Relaxed surfaces of Rh3In4Ge3 (R-3m)

Miller indices refer to the conventional cell with roughly a = 12.9 Å, c = 8.0 Å. A slab's termination, or an adsorbate's site, needn't be the most stable one. Unless it was free, the lattice is the bulk crystal's, which may come from another functional.

A (10-11) slab with C added as an adsorbate (1 C, 12 Ge, 16 In and 12 Rh atoms), relaxed in RPBE with the first 27 atoms held:
41
Lattice="8.0496 0 0 -2.7106 7.5794 0 0 0 27.3998" pbc="T T F"
In 4.036 0.039 6.148
In 4.403 6.174 6.8
Rh 6.26 1.223 7.224
Rh -0.877 6.483 7.212
Ge 0.679 1.025 7.482
In 4.165 2.918 7.557
In 1.123 4.705 7.566
Rh 1.803 2.537 9.052
Ge 7.076 2.545 9.231
Ge 6.166 5.19 9.162
Ge 2.805 7.495 9.224
Ge 2.722 0.009 9.294
Rh 3.528 5.035 9.261
In 3.965 2.812 10.845
In 1.31 4.682 10.849
In 0.815 1.19 11.24
Rh 6.145 1.205 11.297
Rh -0.931 6.203 11.302
Ge 4.461 6.305 11.299
In 6.69 3.748 12.438
In 1.278 7.563 12.462
Rh 4.533 2.527 13.602
Ge 3.506 5.006 13.601
Rh 0.849 5.107 13.598
In 1.813 2.541 13.659
In 6.713 0.919 14.055
In -1.393 6.629 14.051
Ge -0.016 3.64 15.618
Rh 4.444 6.297 15.613
Ge 3.488 1.292 15.721
Ge 5.18 3.872 15.658
Ge 1.852 6.124 15.713
Rh 0.804 1.145 15.83
In -1.089 6.508 17.239
In 6.335 0.842 17.261
Rh 4.304 2.714 17.684
Rh 0.992 4.714 17.655
C 2.611 3.624 17.891
Ge 1.332 2.08 18.11
In 3.889 5.529 18.365
In 6.705 3.654 18.693

A (10-11) slab with C added as an adsorbate (1 C, 12 Ge, 16 In and 12 Rh atoms), relaxed in RPBE with the first 27 atoms held:
41
Lattice="8.0496 0 0 -2.7106 7.5794 0 0 0 27.3998" pbc="T T F"
In 4.036 0.039 6.148
In 4.403 6.174 6.8
Rh 6.26 1.223 7.224
Rh -0.877 6.483 7.212
Ge 0.679 1.025 7.482
In 4.165 2.918 7.557
In 1.123 4.705 7.566
Rh 1.803 2.537 9.052
Ge 7.076 2.545 9.231
Ge 6.166 5.19 9.162
Ge 2.805 7.495 9.224
Ge 2.722 0.009 9.294
Rh 3.528 5.035 9.261
In 3.965 2.812 10.845
In 1.31 4.682 10.849
In 0.815 1.19 11.24
Rh 6.145 1.205 11.297
Rh -0.931 6.203 11.302
Ge 4.461 6.305 11.299
In 6.69 3.748 12.438
In 1.278 7.563 12.462
Rh 4.533 2.527 13.602
Ge 3.506 5.006 13.601
Rh 0.849 5.107 13.598
In 1.813 2.541 13.659
In 6.713 0.919 14.055
In -1.393 6.629 14.051
Ge -0.293 3.784 15.428
Rh 4.461 6.24 15.639
Ge 3.64 1.236 15.746
Ge 5.115 3.769 15.723
Ge 1.816 6.143 15.723
Rh 0.81 1.267 15.912
C 0.945 2.875 16.995
In -1.18 6.595 17.337
In 6.501 0.644 17.42
Rh 0.769 4.672 17.597
Rh 4.58 2.443 17.778
In 3.503 4.976 18.039
Ge 2.239 2.002 18.304
In 6.647 3.695 18.897

A (10-11) slab with CH3 added as an adsorbate (1 C, 12 Ge, 3 H, 16 In and 12 Rh atoms), relaxed in RPBE with the first 27 atoms held:
44
Lattice="8.0496 0 0 -2.7106 7.5794 0 0 0 27.3998" pbc="T T F"
In 4.036 0.039 6.148
In 4.403 6.174 6.8
Rh 6.26 1.223 7.224
Rh -0.877 6.483 7.212
Ge 0.679 1.025 7.482
In 4.165 2.918 7.557
In 1.123 4.705 7.566
Rh 1.803 2.537 9.052
Ge 7.076 2.545 9.231
Ge 6.166 5.19 9.162
Ge 2.805 7.495 9.224
Ge 2.722 0.009 9.294
Rh 3.528 5.035 9.261
In 3.965 2.812 10.845
In 1.31 4.682 10.849
In 0.815 1.19 11.24
Rh 6.145 1.205 11.297
Rh -0.931 6.203 11.302
Ge 4.461 6.305 11.299
In 6.69 3.748 12.438
In 1.278 7.563 12.462
Rh 4.533 2.527 13.602
Ge 3.506 5.006 13.601
Rh 0.849 5.107 13.598
In 1.813 2.541 13.659
In 6.713 0.919 14.055
In -1.393 6.629 14.051
Ge -0.041 3.693 15.627
Rh 4.44 6.272 15.624
Ge 3.552 1.247 15.716
Ge 5.227 3.802 15.659
Ge 1.788 6.175 15.709
Rh 0.858 1.23 15.874
In 6.532 0.797 17.324
In -1.229 6.567 17.26
Rh 4.495 2.521 17.658
Rh 0.779 4.834 17.652
Ge 1.905 2.576 17.766
In 3.522 5.064 17.961
In 6.662 3.718 18.777
C 1.877 1.718 19.628
H 2.589 0.883 19.688
H 0.864 1.346 19.837
H 2.142 2.478 20.374

A (10-11) slab with CH3 added as an adsorbate (1 C, 12 Ge, 3 H, 16 In and 12 Rh atoms), relaxed in RPBE with the first 27 atoms held:
44
Lattice="8.0496 0 0 -2.7106 7.5794 0 0 0 27.3998" pbc="T T F"
In 4.036 0.039 6.148
In 4.403 6.174 6.8
Rh 6.26 1.223 7.224
Rh -0.877 6.483 7.212
Ge 0.679 1.025 7.482
In 4.165 2.918 7.557
In 1.123 4.705 7.566
Rh 1.803 2.537 9.052
Ge 7.076 2.545 9.231
Ge 6.166 5.19 9.162
Ge 2.805 7.495 9.224
Ge 2.722 0.009 9.294
Rh 3.528 5.035 9.261
In 3.965 2.812 10.845
In 1.31 4.682 10.849
In 0.815 1.19 11.24
Rh 6.145 1.205 11.297
Rh -0.931 6.203 11.302
Ge 4.461 6.305 11.299
In 6.69 3.748 12.438
In 1.278 7.563 12.462
Rh 4.533 2.527 13.602
Ge 3.506 5.006 13.601
Rh 0.849 5.107 13.598
In 1.813 2.541 13.659
In 6.713 0.919 14.055
In -1.393 6.629 14.051
Ge -0.099 3.726 15.591
Ge 3.575 1.171 15.652
Ge 5.173 3.833 15.668
Ge 1.8 6.131 15.743
Rh 4.414 6.269 15.678
Rh 0.858 1.223 15.841
In 6.524 0.87 17.258
In -1.257 6.594 17.309
Ge 1.964 2.732 17.437
Rh 4.43 2.518 17.633
Rh 0.746 4.825 17.651
In 3.562 5.142 18.122
In 6.624 3.677 18.771
C 3.327 5.955 20.198
H 2.447 6.609 20.247
H 4.228 6.518 20.479
H 3.196 5.1 20.874

A (10-11) slab (12 Ge, 16 In and 12 Rh atoms), relaxed in RPBE with the first 27 atoms held:
40
Lattice="8.0496 0 0 -2.7106 7.5794 0 0 0 27.3998" pbc="T T F"
In 4.036 0.039 6.148
In 4.403 6.174 6.8
Rh 6.26 1.223 7.224
Rh -0.877 6.483 7.212
Ge 0.679 1.025 7.482
In 4.165 2.918 7.557
In 1.123 4.705 7.566
Rh 1.803 2.537 9.052
Ge 7.076 2.545 9.231
Ge 6.166 5.19 9.162
Ge 2.805 7.495 9.224
Ge 2.722 0.009 9.294
Rh 3.528 5.035 9.261
In 3.965 2.812 10.845
In 1.31 4.682 10.849
In 0.815 1.19 11.24
Rh 6.145 1.205 11.297
Rh -0.931 6.203 11.302
Ge 4.461 6.305 11.299
In 6.69 3.748 12.438
In 1.278 7.563 12.462
Rh 4.533 2.527 13.602
Ge 3.506 5.006 13.601
Rh 0.849 5.107 13.598
In 1.813 2.541 13.659
In 6.713 0.919 14.055
In -1.393 6.629 14.051
Ge -0.102 3.725 15.602
Rh 4.432 6.272 15.638
Ge 3.607 1.179 15.665
Ge 5.153 3.815 15.68
Ge 1.808 6.108 15.737
Rh 0.829 1.195 15.847
In 6.521 0.814 17.344
In -1.225 6.594 17.33
Ge 1.953 2.714 17.408
Rh 4.421 2.504 17.674
Rh 0.796 4.834 17.683
In 3.568 5.147 18.121
In 6.647 3.69 18.762
